Relaxed structures from a DFT study of an O vacancy in a stack of amorphous HfO2 between TaN(001) electrodes

They can include metastable forms and reference structures, such as a clean host or a free molecule. Learned potentials proposed many of the starting structures, and made any amorphous part.

A periodic cell (Hf57N65O113Ta65), relaxed in r2SCAN:
300
Lattice="11.2093 0 0 0 11.2093 0 0.0931 0.4669 27.5963" pbc="T T T"
Ta 7.05 1.597 0.03
Ta 8.602 4.01 -0.001
N 10.982 4.519 0.026
Ta 8.228 8.525 0.041
Ta 2.988 0.716 0.149
Ta 4.705 3.132 0.132
Ta 6.346 5.626 0.067
N 8.42 6.274 0.056
Ta 10.527 6.933 0.059
N 5.788 8.037 0.133
Ta 1.007 9.313 0.07
Ta 9.779 10.893 0.072
N 0.714 0.249 0.194
N 9.305 1.942 0.201
Ta 0.343 2.367 0.218
Ta 1.968 4.802 0.157
Ta 3.562 7.519 0.201
Ta 5.379 10.406 0.175
N 7.59 10.635 0.176
N 3.285 9.749 0.251
Ta 1.573 7.204 2.018
Ta 2.314 2.921 2.13
N 8.887 4.21 2.08
Ta 3.963 5.474 2.072
N 7.942 8.326 2.058
Ta 4.978 1.141 2.179
Ta 6.717 3.68 2.161
N 6.184 5.844 2.187
N 10.601 6.72 2.242
Ta 10.125 8.904 2.199
N 9.658 11.206 2.227
N 2.707 0.793 2.269
Ta 9.15 2.128 2.312
N 0.176 2.322 2.331
N 4.51 3.317 2.308
Ta 8.387 6.247 2.254
N 1.198 9.25 2.307
N 5.537 10.175 2.26
Ta 0.584 0.088 2.404
N 7.129 1.464 2.418
N 1.841 5.082 2.422
N 3.681 7.668 2.418
Ta 5.845 8.007 2.436
Ta 3.342 9.871 2.449
Ta 7.674 10.468 2.379
Ta 10.955 4.543 2.453
N 4.171 5.335 4.306
Ta 7.952 8.477 4.289
Ta 2.835 0.556 4.415
N 4.927 1.149 4.415
Ta 0.141 2.584 4.428
N 6.722 3.807 4.361
Ta 8.932 4.141 4.369
Ta 6.237 6.003 4.388
Ta 10.495 6.621 4.425
N 1.497 7.21 4.387
Ta 5.328 10.199 4.446
Ta 9.826 10.934 4.427
N 9.25 1.874 4.513
N 2.36 2.875 4.484
Ta 1.026 9.437 4.514
N 0.683 0.453 4.582
Ta 4.62 3.265 4.645
Ta 2.053 5.109 4.615
N 8.375 6.301 4.59
Ta 3.749 7.476 4.581
N 10.129 8.766 4.573
N 7.551 10.642 4.63
Ta 7.063 1.594 4.679
N 11.098 4.644 4.731
N 5.814 8.131 4.725
N 3.197 9.603 4.672
N 7.997 8.389 6.354
N 2.92 0.829 6.579
N 0.117 2.336 6.622
N 8.758 4.263 6.583
Ta 3.992 5.57 6.623
N 6.241 5.793 6.626
N 0.959 9.171 6.642
Ta 5.05 1.266 6.701
Ta 9.166 2.089 6.699
Ta 6.704 3.603 6.658
N 1.844 4.87 6.695
N 10.616 6.709 6.659
Ta 1.609 7.051 6.698
N 3.67 7.79 6.747
N 5.344 10.247 6.687
N 9.725 11.049 6.661
Ta 0.781 0.201 6.78
N 7.209 1.286 6.803
N 4.396 3.422 6.75
Ta 3.085 9.897 6.817
Ta 2.233 2.789 6.929
Ta 5.913 8.031 6.884
Ta 10.888 4.519 6.984
Ta 8.381 6.402 6.983
Ta 10.009 8.837 6.98
Ta 7.582 10.361 7.016
Ta 2.762 0.737 8.83
Ta 4.674 3.212 8.822
Ta 1.963 5.176 8.819
N 4.105 5.458 8.838
N 1.573 7.243 8.846
Ta 0.955 9.31 8.838
N 4.926 1.021 8.897
Ta 6.996 1.702 8.88
N 9.251 1.949 8.859
Ta 0.207 2.511 8.87
N 6.766 3.813 8.852
Ta 8.992 4.113 8.93
Ta 6.23 5.976 8.867
Ta 10.518 6.809 8.933
Ta 3.91 7.642 8.882
Ta 5.426 10.034 8.905
Ta 9.778 11.023 8.865
N 0.621 0.333 8.992
N 3.172 9.749 9.03
N 2.446 2.954 9.147
N 11.116 4.713 9.25
Ta 7.969 8.455 9.226
N 7.554 10.693 9.159
N 8.407 6.258 9.267
N 10.062 8.905 9.338
N 5.926 8.013 9.663
O 6.815 1.437 10.873
O 1.995 5.18 10.933
O 1.061 9.331 10.902
O 3.018 0.769 10.967
O 0.296 2.551 11.001
O 9.151 4.123 10.978
O 6.325 5.731 11.004
O 3.657 7.713 10.989
O 5.099 10.162 11.042
O 9.695 11.155 11.031
O 4.611 3.115 11.072
O 10.412 6.83 11.075
Hf 7.702 10.768 11.315
Hf 2.414 2.997 11.379
Hf 2.983 9.77 11.446
Hf 8.347 5.924 11.506
Hf 11.129 4.685 11.64
Hf 10.383 9.03 11.607
Hf 5.732 7.664 11.742
Hf 5.005 1.054 11.79
Hf 2.774 6.402 12.488
Hf 10.826 1.346 12.572
Hf 5.348 4.237 12.802
O 4.713 6.177 12.818
O 7.489 7.273 12.85
O 11.224 10.609 12.923
O 6.429 11.283 12.856
O 3.172 4.265 13.048
O 2.46 8.372 12.969
O 1.764 1.847 13.075
O 7.326 4.298 13.084
O 9.642 5.461 13.115
O 8.923 1.736 13.199
O 8.562 9.898 13.152
O 3.402 10.729 13.234
O 0.976 5.718 13.299
O 10.807 3.345 13.434
O 4.968 2.244 13.481
O 10.578 8.135 13.477
O 5.349 8.61 13.627
Hf 1.537 3.739 14.137
Hf 8.9 3.693 14.142
Hf 7.711 0.431 14.314
Hf 7.339 8.434 14.482
Hf 10.8 6.465 14.61
Hf 3.57 8.916 14.566
Hf 2.389 0.714 14.718
Hf 10.701 9.818 14.695
O 5.382 4.343 15.013
O 3.056 6.968 15.015
O 1.679 9.954 15.112
O 7.095 2.039 15.312
O 6.641 10.157 15.323
O 2.88 2.725 15.374
O 9.408 11.366 15.36
O 4.272 0.44 15.562
Hf 4.932 2.416 15.632
O 9.387 5.311 15.589
O 9.066 8.769 15.741
O 0.808 5.03 15.759
O 6.765 7.08 15.769
O 9.465 2.783 16.044
O 0.538 7.709 15.964
Hf 10.942 1.289 16.439
Hf 6.049 5.482 16.527
Hf 2.253 6.202 16.686
O 3.655 9.315 16.685
O 11.003 10.37 16.727
O 1.759 0.915 16.895
Hf 5.5 10.602 16.987
Hf 1.387 9.247 17.117
O 4.174 5.706 17.173
O 5.785 1.433 17.284
O 7.121 3.901 17.267
Hf 10.185 4.512 17.294
Hf 7.838 1.893 17.369
O 0.399 3.029 17.397
Hf 9.135 9.788 17.524
O 7.479 10.947 17.622
O 9.613 0.755 17.988
O 4.17 3.106 17.958
O 2.275 7.62 18.042
Hf 2.142 2.458 18.203
O 5.697 8.884 18.252
O 8.847 5.617 18.438
O 0.079 5.913 18.468
O 2.293 4.708 18.571
O 10.872 8.699 18.563
O 9.267 3.163 18.662
O 6.215 5.798 18.724
O 8.282 8.34 18.691
O 4.413 11.052 18.716
Hf 3.769 8.956 18.893
O 1.97 10.011 18.955
Hf 4.271 5.042 19.218
Hf 4.999 1.642 19.309
O 6.974 2.302 19.308
Hf 7.553 4.321 19.365
Hf 9.778 7.154 19.415
O 0.829 1.595 19.576
O 4.249 7.119 19.595
Hf 6.482 7.709 19.727
Hf 10.038 1.556 19.856
O 3.142 2.176 20.093
Hf 1.314 5.652 20.136
O 10.404 10.774 20.285
Hf 0.802 9.608 20.49
O 5.465 3.939 20.604
O 8.414 0.734 20.755
O 8.029 6.644 20.764
O 1.702 7.649 20.86
O 0.79 3.928 20.97
O 3.226 5.354 21.025
O 10.655 6.009 21.037
O 4.239 9.229 20.957
O 7.095 9.274 21.003
O 5.579 0.855 21.092
O 8.407 3.603 21.095
O 10.255 8.529 21.125
Hf 1.605 1.967 21.51
O 5.648 6.875 21.514
Hf 8.884 10.171 21.645
Hf 7.206 1.901 21.829
O 10.671 2.051 21.791
Hf 3.593 7.413 21.842
O 1.682 10.961 21.756
Hf 10.137 4.185 22.015
Hf 5.616 10.255 22.138
Hf 4.606 4.253 22.536
Hf 7.254 6.887 22.706
O 2.914 3.075 22.781
Hf 10.47 7.312 22.776
O 7.224 11.264 22.885
O 9.183 5.761 23.146
O 8.716 8.447 23.177
O 9.89 11.049 23.172
O 5.861 2.597 23.265
O 6.505 5.062 23.339
O 2.661 8.672 23.308
O 8.696 2.67 23.411
O 3.921 6.021 23.371
O 5.928 8.552 23.441
O 4.245 11.141 23.407
O 1.226 1.349 23.641
O 11.197 3.765 23.64
O 0.81 6.374 23.631
Hf 2.336 10.703 23.8
O 11.223 8.879 23.894
Hf 10.403 1.685 24.036
Hf 7.4 3.754 24.705
Hf 2.277 2.925 24.803
Hf 9.571 9.759 24.814
Hf 5.244 1.223 24.891
O 4.244 3.754 24.886
Hf 1.52 7.882 25.018
Hf 11.088 5.042 25.264
O 3.081 1.171 25.361
Hf 4.209 5.763 25.401
O 7.118 1.883 25.494
Hf 5.838 8.605 25.472
O 9.851 0.488 25.597
O 9.125 4.437 25.564
O 2.025 5.154 25.569
O 6.123 6.557 25.554
O 3.724 7.821 25.603
O 7.838 9.006 25.626
O 1.679 9.89 25.558
O 0.388 2.834 25.742
O 10.761 6.992 25.651
O 5.504 10.583 25.681
N 6.658 4.144 26.683
N 10.346 9.384 26.721
N 5.032 1.647 26.918
N 1.603 7.516 27.323
N 2.617 3.234 27.405
N 4.225 5.772 27.503

A periodic cell (Hf57N65O113Ta65), relaxed in r2SCAN:
300
Lattice="11.2093 0 0 0 11.2093 0 0.0931 0.4669 27.5963" pbc="T T T"
Ta 7.046 1.594 0.028
N 10.982 4.517 0.01
N 8.417 6.274 0.046
Ta 10.523 6.93 0.047
Ta 8.226 8.525 0.03
Ta 2.982 0.716 0.144
Ta 4.702 3.132 0.126
Ta 6.343 5.624 0.063
N 5.783 8.039 0.127
Ta 1.005 9.312 0.061
Ta 9.773 10.892 0.064
N 0.709 0.245 0.193
N 9.299 1.938 0.193
Ta 0.335 2.362 0.212
Ta 1.964 4.798 0.15
Ta 3.554 7.519 0.196
N 3.279 9.746 0.247
Ta 5.37 10.404 0.167
N 7.582 10.632 0.169
Ta 1.554 7.198 2.005
N 7.938 8.321 2.05
Ta 2.298 2.915 2.131
N 8.887 4.207 2.065
Ta 3.949 5.467 2.066
Ta 4.971 1.142 2.167
Ta 6.71 3.679 2.161
N 6.167 5.842 2.183
Ta 8.368 6.237 2.242
N 10.583 6.713 2.231
Ta 10.115 8.9 2.188
N 9.648 11.2 2.219
N 2.7 0.785 2.267
Ta 9.132 2.123 2.304
N 0.16 2.314 2.324
N 4.499 3.314 2.304
N 1.183 9.242 2.3
N 5.52 10.176 2.252
Ta 0.572 0.085 2.401
N 7.116 1.459 2.409
Ta 10.949 4.539 2.445
N 1.831 5.079 2.419
N 3.665 7.661 2.407
Ta 5.837 8.008 2.426
Ta 3.321 9.861 2.447
Ta 7.663 10.464 2.371
N 4.148 5.33 4.303
Ta 7.925 8.467 4.279
Ta 2.816 0.554 4.418
N 4.91 1.145 4.394
Ta 0.12 2.567 4.42
N 6.698 3.797 4.359
Ta 8.911 4.132 4.353
Ta 6.21 5.992 4.383
Ta 10.475 6.605 4.415
N 1.476 7.204 4.373
Ta 5.287 10.19 4.437
Ta 9.798 10.929 4.42
N 9.23 1.869 4.511
N 2.334 2.866 4.49
Ta 0.996 9.428 4.501
N 0.661 0.44 4.588
Ta 4.592 3.255 4.645
Ta 2.032 5.097 4.615
N 8.35 6.291 4.574
Ta 3.727 7.474 4.563
N 10.104 8.757 4.556
N 7.519 10.632 4.615
Ta 7.046 1.586 4.675
N 11.076 4.625 4.722
N 5.791 8.123 4.716
N 3.157 9.599 4.679
N 7.966 8.372 6.345
N 2.887 0.823 6.585
N 0.075 2.325 6.626
N 8.725 4.244 6.563
Ta 3.953 5.553 6.621
N 6.21 5.783 6.621
N 10.593 6.698 6.637
N 0.942 9.167 6.643
N 9.687 11.044 6.649
Ta 5.016 1.256 6.679
Ta 9.132 2.069 6.705
Ta 6.673 3.591 6.653
N 1.805 4.858 6.695
Ta 1.581 7.035 6.685
N 3.634 7.778 6.724
N 5.309 10.238 6.664
Ta 0.743 0.202 6.792
N 7.169 1.282 6.806
N 4.359 3.407 6.757
Ta 3.065 9.886 6.834
Ta 5.872 8.016 6.873
Ta 2.18 2.782 6.952
Ta 10.848 4.497 6.973
Ta 8.36 6.385 6.955
Ta 9.983 8.837 6.956
Ta 7.531 10.345 6.983
Ta 2.7 0.685 8.823
Ta 4.666 3.195 8.815
Ta 1.907 5.127 8.815
N 4.049 5.44 8.843
N 1.522 7.21 8.818
Ta 0.9 9.305 8.844
N 4.868 1.015 8.851
Ta 6.957 1.684 8.89
N 9.215 1.934 8.863
Ta 0.177 2.521 8.929
N 6.736 3.809 8.852
Ta 8.942 4.105 8.904
Ta 6.162 5.972 8.854
Ta 10.468 6.792 8.894
Ta 3.844 7.631 8.865
Ta 5.364 10.039 8.877
Ta 9.732 10.976 8.877
N 0.554 0.327 9.021
N 2.449 2.916 9.15
N 3.118 9.729 9.068
N 7.478 10.665 9.115
N 11.056 4.714 9.222
N 8.343 6.244 9.232
Ta 7.894 8.422 9.178
N 9.997 8.848 9.31
N 5.85 8.014 9.627
O 6.722 1.395 10.859
O 1.04 9.251 10.896
O 9.516 10.951 10.945
O 2.991 0.775 10.978
O 9.118 4.177 10.973
O 1.887 5.108 10.959
O 6.252 5.754 10.979
O 10.348 6.763 11.032
O 3.602 7.696 10.984
O 0.378 2.72 11.074
O 4.578 3.085 11.121
O 5.124 10.154 11.073
Hf 2.434 2.88 11.319
Hf 7.547 10.693 11.287
Hf 8.252 5.969 11.491
Hf 2.942 9.754 11.464
Hf 10.998 4.765 11.584
Hf 10.326 9.103 11.6
Hf 5.681 7.669 11.727
Hf 4.958 1.047 11.909
Hf 2.717 6.386 12.471
O 4.641 6.147 12.832
O 7.425 7.261 12.849
O 11.212 10.569 12.827
Hf 5.307 4.226 12.891
O 6.445 11.406 12.923
O 2.99 4.214 13.016
O 2.476 8.378 13.002
O 1.832 1.903 13.133
O 7.278 4.336 13.067
O 9.575 5.525 13.094
O 8.428 9.878 13.069
O 8.909 1.926 13.229
O 3.457 10.77 13.233
Hf 10.968 1.352 13.29
O 0.937 5.747 13.292
O 10.9 3.531 13.401
O 10.494 8.152 13.449
O 4.898 2.279 13.573
O 5.377 8.622 13.61
Hf 8.898 3.768 14.113
Hf 7.811 0.46 14.288
Hf 1.538 3.729 14.404
Hf 7.38 8.495 14.451
Hf 10.797 6.519 14.586
Hf 3.631 8.894 14.603
Hf 10.957 9.789 14.694
Hf 2.466 0.753 14.785
O 9.784 0.351 14.91
O 5.425 4.383 15.047
O 3.083 6.975 15.06
O 1.842 9.922 15.166
O 6.657 10.2 15.287
O 7.114 1.994 15.36
O 2.945 2.852 15.557
O 9.429 5.378 15.6
O 4.349 0.51 15.65
O 9.092 8.999 15.727
Hf 5.011 2.459 15.77
O 0.831 5.091 15.827
O 6.856 7.13 15.78
O 0.507 7.827 15.893
O 9.454 2.856 16.06
Hf 11.078 1.329 16.33
Hf 6.13 5.541 16.546
Hf 2.331 6.214 16.743
O 3.784 9.32 16.707
O 11.049 10.434 16.714
O 1.856 0.917 16.898
Hf 5.595 10.63 16.995
O 4.251 5.751 17.192
Hf 1.43 9.294 17.154
O 7.143 3.926 17.286
Hf 10.232 4.525 17.289
O 5.877 1.444 17.375
Hf 7.918 1.946 17.39
O 0.466 3.06 17.428
O 7.599 10.969 17.527
Hf 9.24 9.809 17.574
O 9.678 0.82 17.913
O 4.261 3.137 17.96
O 2.323 7.664 18.033
Hf 2.216 2.484 18.185
O 5.794 8.932 18.289
O 8.904 5.639 18.439
O 0.146 5.933 18.48
O 2.373 4.745 18.569
O 10.963 8.69 18.552
O 9.324 3.198 18.708
O 6.283 5.835 18.738
O 8.363 8.358 18.717
O 4.477 11.076 18.737
Hf 3.848 9 18.893
O 2.037 10.038 18.976
Hf 4.343 5.076 19.235
Hf 5.059 1.665 19.343
O 7.038 2.338 19.368
Hf 7.611 4.355 19.401
Hf 9.847 7.158 19.424
O 0.921 1.577 19.567
O 4.305 7.153 19.593
Hf 6.55 7.733 19.741
Hf 10.136 1.54 19.795
O 3.203 2.23 20.091
Hf 1.374 5.666 20.145
O 10.436 10.747 20.2
Hf 0.861 9.615 20.503
O 5.517 3.973 20.616
O 8.502 0.767 20.747
O 8.09 6.654 20.777
O 1.76 7.665 20.858
O 0.855 3.937 20.96
O 3.284 5.381 21.03
O 10.714 6.017 21.046
O 4.296 9.251 20.97
O 7.147 9.297 21.006
O 5.638 0.871 21.112
O 10.314 8.542 21.133
O 8.414 3.68 21.152
Hf 1.654 1.988 21.502
O 5.702 6.886 21.516
Hf 8.932 10.191 21.628
Hf 7.278 1.923 21.817
O 10.715 2.07 21.754
Hf 3.649 7.44 21.85
O 1.717 10.973 21.759
Hf 10.192 4.188 22.005
Hf 5.671 10.271 22.156
Hf 4.652 4.264 22.538
Hf 7.301 6.887 22.717
O 2.957 3.091 22.78
Hf 10.509 7.319 22.783
O 7.304 11.259 22.868
O 9.242 5.759 23.162
O 8.749 8.45 23.175
O 9.959 11.048 23.153
O 5.91 2.608 23.263
O 2.697 8.693 23.309
O 8.737 2.656 23.416
O 6.542 5.073 23.354
O 3.964 6.031 23.373
O 5.952 8.557 23.44
O 4.278 11.165 23.4
O 1.26 1.365 23.624
O 11.25 3.768 23.633
O 0.856 6.392 23.632
Hf 2.369 10.72 23.805
O 11.247 8.887 23.901
Hf 10.438 1.682 24.032
Hf 7.419 3.738 24.703
Hf 2.284 2.941 24.794
Hf 9.582 9.765 24.802
Hf 5.246 1.245 24.891
O 4.269 3.744 24.897
Hf 1.539 7.896 25.018
Hf 11.092 5.048 25.256
O 3.085 1.177 25.357
Hf 4.22 5.761 25.402
O 7.125 1.873 25.496
Hf 5.843 8.611 25.471
O 9.854 0.491 25.585
O 9.138 4.429 25.561
O 2.034 5.129 25.562
O 6.125 6.563 25.56
O 10.763 6.993 25.635
O 3.729 7.821 25.601
O 7.842 9.012 25.615
O 1.692 9.906 25.557
O 0.392 2.819 25.736
O 5.501 10.591 25.672
N 6.662 4.142 26.674
N 10.346 9.384 26.712
N 5.031 1.647 26.92
N 1.603 7.513 27.306
N 2.614 3.232 27.409
N 4.221 5.771 27.502
Ta 8.692 4.474 27.588

A periodic cell (Hf57N65O113Ta65), relaxed in HSE06:
300
Lattice="11.2093 0 0 0 11.2093 0 0.0931 0.4669 27.5963" pbc="T T T"
Ta 7.039 1.586 0.044
Ta 8.594 4.001 0.03
Ta 4.7 3.131 0.149
N 10.988 4.499 0.058
Ta 6.338 5.611 0.09
N 8.418 6.263 0.082
Ta 10.532 6.927 0.094
N 5.783 8.036 0.148
Ta 8.223 8.519 0.06
Ta 1 9.31 0.099
Ta 9.778 10.886 0.097
N 0.713 0.252 0.215
Ta 3.004 0.716 0.164
N 9.3 1.924 0.224
Ta 0.343 2.358 0.246
Ta 1.981 4.811 0.193
Ta 3.563 7.505 0.236
Ta 5.378 10.395 0.203
N 7.595 10.621 0.197
N 3.275 9.762 0.271
Ta 2.294 2.924 2.146
N 8.892 4.191 2.105
Ta 3.961 5.476 2.086
Ta 1.57 7.223 2.063
N 7.952 8.305 2.074
Ta 4.988 1.152 2.185
Ta 6.718 3.672 2.194
N 6.175 5.834 2.191
Ta 10.111 8.888 2.188
N 2.729 0.809 2.262
Ta 9.136 2.114 2.319
N 0.157 2.326 2.349
N 4.505 3.318 2.308
Ta 8.367 6.222 2.266
N 10.589 6.708 2.269
N 1.167 9.255 2.349
N 5.508 10.172 2.29
N 9.664 11.148 2.271
Ta 0.614 0.102 2.431
N 7.13 1.457 2.422
N 1.843 5.097 2.438
N 3.691 7.675 2.436
Ta 5.863 7.991 2.446
Ta 7.638 10.453 2.402
Ta 10.963 4.541 2.47
Ta 3.325 9.879 2.463
N 4.178 5.34 4.317
Ta 7.952 8.5 4.288
Ta 2.878 0.564 4.396
N 4.94 1.163 4.406
Ta 0.16 2.59 4.44
N 6.726 3.801 4.378
Ta 8.948 4.147 4.379
Ta 6.242 6.01 4.379
Ta 10.502 6.605 4.438
N 1.501 7.208 4.42
N 9.256 1.888 4.506
N 2.365 2.887 4.491
N 10.123 8.777 4.53
Ta 5.334 10.216 4.47
Ta 9.876 10.96 4.469
N 0.736 0.472 4.578
Ta 4.612 3.268 4.646
Ta 2.062 5.115 4.617
N 8.381 6.314 4.582
Ta 3.76 7.477 4.59
Ta 1.002 9.449 4.55
N 7.576 10.648 4.639
Ta 7.06 1.578 4.677
N 11.11 4.644 4.73
N 5.808 8.141 4.703
N 3.189 9.615 4.666
N 7.998 8.403 6.34
N 2.933 0.823 6.563
N 0.125 2.334 6.618
Ta 6.709 3.598 6.643
N 8.761 4.256 6.596
Ta 3.991 5.58 6.615
N 6.252 5.805 6.633
Ta 5.051 1.263 6.681
Ta 9.178 2.089 6.683
N 4.417 3.426 6.746
N 1.853 4.866 6.687
N 10.627 6.715 6.665
Ta 1.612 7.049 6.712
N 3.673 7.797 6.744
N 0.958 9.184 6.663
N 5.358 10.244 6.7
N 9.74 11.058 6.665
Ta 0.808 0.215 6.75
N 7.216 1.315 6.801
Ta 3.09 9.902 6.809
Ta 2.257 2.776 6.897
Ta 5.93 8.035 6.857
Ta 10.9 4.503 6.972
Ta 8.398 6.413 6.956
Ta 10.003 8.85 6.961
Ta 7.597 10.381 7
Ta 2.783 0.736 8.806
N 9.253 1.956 8.84
Ta 0.2 2.518 8.845
Ta 4.684 3.22 8.798
N 6.777 3.811 8.83
Ta 1.973 5.192 8.794
N 4.115 5.47 8.831
Ta 0.976 9.282 8.826
Ta 9.766 11.024 8.843
N 0.624 0.31 8.936
N 4.938 1.032 8.888
Ta 6.998 1.711 8.862
Ta 9.015 4.12 8.909
Ta 6.235 5.995 8.854
Ta 10.515 6.824 8.912
N 1.585 7.244 8.855
Ta 3.936 7.653 8.87
Ta 5.453 10.018 8.898
N 3.188 9.75 9.009
N 2.438 2.954 9.106
N 7.561 10.695 9.146
N 11.127 4.726 9.215
N 8.412 6.247 9.226
Ta 7.978 8.452 9.198
N 10.075 8.921 9.302
N 5.934 8.015 9.691
O 6.85 1.446 10.847
O 3.029 0.777 10.95
O 1.995 5.165 10.9
O 1.064 9.338 10.886
O 0.291 2.544 10.973
O 4.618 3.119 11.034
O 9.159 4.14 10.956
O 6.349 5.726 10.997
O 3.668 7.714 10.971
O 5.082 10.183 11.018
O 9.712 11.157 11.012
O 10.413 6.84 11.055
Hf 2.412 2.981 11.345
Hf 7.729 10.777 11.292
Hf 2.988 9.761 11.435
Hf 8.372 5.942 11.482
Hf 11.141 4.67 11.615
Hf 10.393 9.027 11.596
Hf 5.029 1.057 11.714
Hf 5.739 7.641 11.749
Hf 2.776 6.381 12.438
Hf 10.83 1.344 12.556
Hf 5.363 4.231 12.773
O 4.709 6.161 12.796
O 7.498 7.276 12.844
O 6.438 11.283 12.811
O 2.467 8.337 12.948
O 11.211 10.606 12.912
O 3.183 4.247 12.998
O 1.744 1.827 13.054
O 7.332 4.283 13.09
O 9.654 5.458 13.094
O 8.936 1.719 13.209
O 8.576 9.911 13.159
O 3.349 10.696 13.23
O 0.991 5.709 13.266
O 4.994 2.23 13.423
O 10.812 3.341 13.411
O 10.586 8.14 13.478
O 5.338 8.593 13.621
Hf 1.549 3.729 14.093
Hf 8.914 3.691 14.129
Hf 7.702 0.406 14.296
Hf 7.319 8.411 14.494
Hf 10.823 6.451 14.588
Hf 3.545 8.903 14.559
Hf 2.354 0.688 14.706
Hf 10.656 9.839 14.685
O 5.363 4.319 14.995
O 3.053 6.974 15.041
O 1.649 9.925 15.121
O 7.077 2.008 15.299
O 2.892 2.685 15.302
O 6.625 10.142 15.312
O 9.358 11.359 15.41
O 4.25 0.399 15.518
Hf 4.932 2.369 15.535
O 9.414 5.301 15.57
O 0.835 5.01 15.72
O 9.047 8.765 15.734
O 6.74 7.049 15.762
O 9.445 2.78 16.039
O 0.531 7.658 15.988
Hf 10.918 1.29 16.458
Hf 6.013 5.455 16.522
Hf 2.238 6.189 16.684
O 3.633 9.311 16.692
O 10.983 10.361 16.722
O 1.735 0.954 16.895
Hf 5.467 10.6 16.98
Hf 1.35 9.211 17.121
O 4.147 5.665 17.183
O 5.724 1.441 17.257
O 7.104 3.897 17.255
Hf 10.153 4.502 17.303
Hf 7.798 1.879 17.352
O 0.37 3.037 17.413
Hf 9.106 9.798 17.513
O 7.442 10.953 17.609
O 9.585 0.747 18.003
O 2.263 7.606 18.046
O 4.124 3.111 18.062
Hf 2.101 2.462 18.256
O 5.676 8.877 18.255
O 8.818 5.604 18.449
O 11.252 5.9 18.489
O 9.227 3.147 18.648
O 2.257 4.701 18.603
O 10.843 8.702 18.571
O 6.188 5.774 18.731
O 8.262 8.343 18.69
O 4.402 11.038 18.714
Hf 3.748 8.948 18.89
O 1.945 9.992 18.953
Hf 4.247 5.027 19.236
Hf 4.969 1.628 19.32
O 6.938 2.288 19.283
Hf 7.526 4.293 19.358
Hf 9.744 7.148 19.422
O 0.773 1.613 19.604
O 4.236 7.119 19.604
Hf 6.461 7.699 19.726
Hf 9.983 1.554 19.879
O 3.099 2.106 20.132
Hf 1.282 5.645 20.157
O 10.377 10.779 20.32
Hf 0.773 9.605 20.489
O 5.437 3.925 20.631
O 8.373 0.718 20.776
O 8.01 6.656 20.767
O 1.678 7.642 20.871
O 0.759 3.926 21.007
O 3.202 5.356 21.041
O 4.211 9.22 20.969
O 7.073 9.266 21.017
O 5.561 0.853 21.113
O 8.401 3.563 21.081
O 10.624 6.004 21.053
O 10.239 8.526 21.136
Hf 1.569 1.957 21.539
O 5.629 6.874 21.519
Hf 8.861 10.16 21.668
O 10.638 2.043 21.82
Hf 3.574 7.403 21.843
O 1.649 10.943 21.782
Hf 7.183 1.883 21.87
Hf 10.104 4.176 22.04
Hf 5.591 10.244 22.141
Hf 4.583 4.244 22.567
Hf 7.23 6.887 22.71
O 2.888 3.066 22.807
Hf 10.445 7.304 22.786
O 7.188 11.257 22.91
O 9.146 5.764 23.147
O 8.701 8.445 23.187
O 9.851 11.044 23.204
O 5.84 2.593 23.299
O 2.628 8.654 23.331
O 8.671 2.675 23.429
O 6.485 5.061 23.359
O 3.907 6.02 23.384
O 4.232 11.109 23.437
O 5.922 8.541 23.461
O 1.206 1.338 23.671
O 11.152 3.754 23.67
O 0.762 6.357 23.666
Hf 2.318 10.678 23.813
O 11.193 8.857 23.923
Hf 10.383 1.679 24.056
Hf 7.384 3.758 24.732
Hf 2.276 2.912 24.828
Hf 9.562 9.75 24.842
Hf 5.247 1.193 24.914
O 4.219 3.774 24.899
Hf 1.492 7.871 25.049
Hf 11.082 5.029 25.299
O 3.087 1.169 25.377
Hf 4.182 5.777 25.419
O 7.114 1.882 25.516
Hf 5.832 8.593 25.492
O 9.86 0.475 25.626
O 9.111 4.438 25.596
O 2.017 5.181 25.603
O 6.103 6.55 25.589
O 3.715 7.825 25.63
O 1.658 9.875 25.576
O 10.768 6.98 25.702
O 7.835 8.992 25.651
O 5.507 10.569 25.72
O 0.394 2.85 25.769
N 6.654 4.134 26.707
N 10.335 9.375 26.753
N 5.033 1.64 26.929
N 2.603 3.232 27.437
N 1.603 7.515 27.373
N 4.224 5.762 27.522
